FrVN2 (Fd-3m)

The starting structure is a guess, made by putting other elements into another crystal's structure, with its cell estimated from like compounds, by learned potentials and a fit to DFT's volumes.

How was it computed?
r2SCAN: meta-GGA DFT (our DFT code), gave the structure
HSE06: hybrid DFT (our DFT code), relaxed for itself
PBEsol: plane-wave DFT (our DFT code), relaxed for itself

Computing times, on virtual CPUs of a shared AMD EPYC server
Method | k-points | One run
r2SCAN (our DFT code) | 6×6×6 | 23 s on 1 CPU
r2SCAN (VASP) | 6×6×6 | not given
PBEsol (our DFT code) | 6×6×6 | 18 s on 1 CPU
r2SCAN+SOC (our DFT code) | 6×6×6 | 71 s on 2 CPUs
SCAN+rVV10 (VASP) | 6×6×6 | not given
PBE0-1/3 (our DFT code) | 3×3×3 | 57 s on 1 CPU
HSE06 (our DFT code) | 3×3×3 | 44 s on 1 CPU
One run is the wall time to compute the 8-atom cell from scratch, at fixed geometry with those k-points, plus any analysis of its bands, orbitals and charges, which differs between methods. Semilocal runs correct the energies, forces and stresses of PBE0-1/3 (our DFT code) and HSE06 (our DFT code) for a coarse k-mesh, and a single run's time leaves them out.

The HSE06 k-mesh is coarse, which can put its gap about 0.1 eV off.

Where are the atoms?
The crystal is cubic (Fd-3m). Its primitive cell in extended XYZ format, in Å:
8
Lattice="0 4.1871 4.1871 4.1871 0 4.1871 4.1871 4.1871 0" pbc="T T T"
N 1.047 1.047 1.047
N 1.047 3.14 3.14
N 3.14 3.14 1.047
N 3.14 1.047 3.14
V 0 0 0
V 2.094 2.094 2.094
Fr 6.281 6.281 6.281
Fr 4.187 4.187 4.187

What does the calculation predict?
Property | r2SCAN | HSE06 | PBEsol
Band gap (eV) | 0.75 | 1.24 | 0.56
Formation energy (eV/atom) | −0.894 | −0.724 | −0.794
Volume per atom (Å³) | 18.35 | 18.01 | 18.06
Bulk modulus (GPa) | n/a | n/a | 114
Harmonic-mean electron mass (m_e) | 0.258 | 0.280 | 0.213
Shear modulus (GPa) | n/a | n/a | 48

In r2SCAN the gap is nearly direct; the valence edge is mainly N p; the conduction edge is mainly V d. PBE0-1/3 typically makes a semiconductor's gap 1.1 eV too wide. The hybrid PBE0-1/3 in our DFT code disagrees on the band gap, giving 2.46 eV.

What is known of its stability?
At 0 K, r2SCAN finds no imaginary vibration at the zone centre, though the machine-learned potential PET-MAD-S 1.6 finds it unstable, with imaginary vibration at the zone centre (down to 129i cm⁻¹).